Relaxed point defects in CoRh4Fe3 (P4/mmm)

Each is one defect in a periodic cell, named by the atoms that it adds and removes. Nearby atoms may have rearranged, and its site needn't be the most stable one. Unless it was free, the lattice is the bulk crystal's, which may come from another functional.

One interstitial H atom (Co8Fe24HRh32, net moment 130 μB), relaxed in r2SCAN with the lattice free:
65
Lattice="-5.9795 -5.9887 -0.0001 5.9795 0 -11.9237 23.9179 -0.0002 -23.8474" pbc="T T T"
Rh 22.427 -4.494 -31.313
Rh 25.42 -1.502 -31.314
Fe 23.92 -2.99 -29.827
Fe 23.92 -0.009 -29.816
Fe 26.91 -0.002 -29.822
Rh 19.434 -4.494 -28.33
Rh 22.42 -1.497 -28.329
Fe 17.941 -5.986 -26.798
Fe 17.941 -3.002 -26.798
Fe 20.939 -3.025 -26.805
Rh 19.473 -1.511 -25.394
Rh 22.388 -1.488 -25.394
Rh 16.457 -4.494 -25.336
Rh 19.424 -4.494 -25.336
Co 14.927 -5.984 -23.86
Co 17.941 -2.942 -23.86
Co 17.941 -0.228 -23.86
Rh 13.402 -4.494 -22.37
Rh 16.457 -4.494 -22.383
Rh 16.409 -1.511 -22.325
Rh 19.473 -1.511 -22.325
Fe 14.943 -5.963 -20.914
Fe 14.943 -3.025 -20.914
Fe 17.941 -3.002 -20.921
Fe 17.941 -0.022 -20.899
Rh 10.475 -4.494 -19.39
Rh 13.448 -4.494 -19.39
Rh 13.461 -1.497 -19.391
Rh 16.441 -1.502 -19.391
Fe 11.961 -2.99 -17.893
Fe 14.951 -2.997 -17.898
Fe 14.951 -0.002 -17.898
Rh 7.468 -4.494 -16.406
Rh 10.468 -4.494 -16.406
Rh 10.461 -1.502 -16.405
Rh 13.461 -1.502 -16.405
Fe 3.001 -5.963 -14.881
Fe 8.963 -5.963 -14.881
Fe 8.963 -3.025 -14.881
Fe 11.961 -0.022 -14.896
Rh 7.514 -1.488 -13.47
Rh 10.429 -1.511 -13.47
Rh 4.541 -4.494 -13.426
Rh 7.423 -4.494 -13.426
Co 3.016 -5.984 -11.936
H 5.982 -4.494 -11.936
Co 3.016 -3.003 -11.936
Co 8.948 -3.003 -11.936
Co 5.982 -2.771 -11.936
Co 5.982 -0.057 -11.936
Rh 1.486 -4.494 -10.459
Rh 4.541 -4.494 -10.446
Rh 4.45 -1.488 -10.402
Rh 7.514 -1.488 -10.402
Fe 0.002 -5.986 -8.998
Fe 3.001 -5.963 -8.991
Fe 3.001 -3.025 -8.991
Fe 5.982 -2.977 -8.976
Rh 1.495 -4.494 -7.466
Rh 4.482 -1.496 -7.467
Fe 2.992 -2.997 -5.974
Fe 5.982 -0.009 -5.979
Rh -1.484 -4.494 -4.482
Rh 1.502 -1.496 -4.481
Fe 0.002 -2.977 -2.973
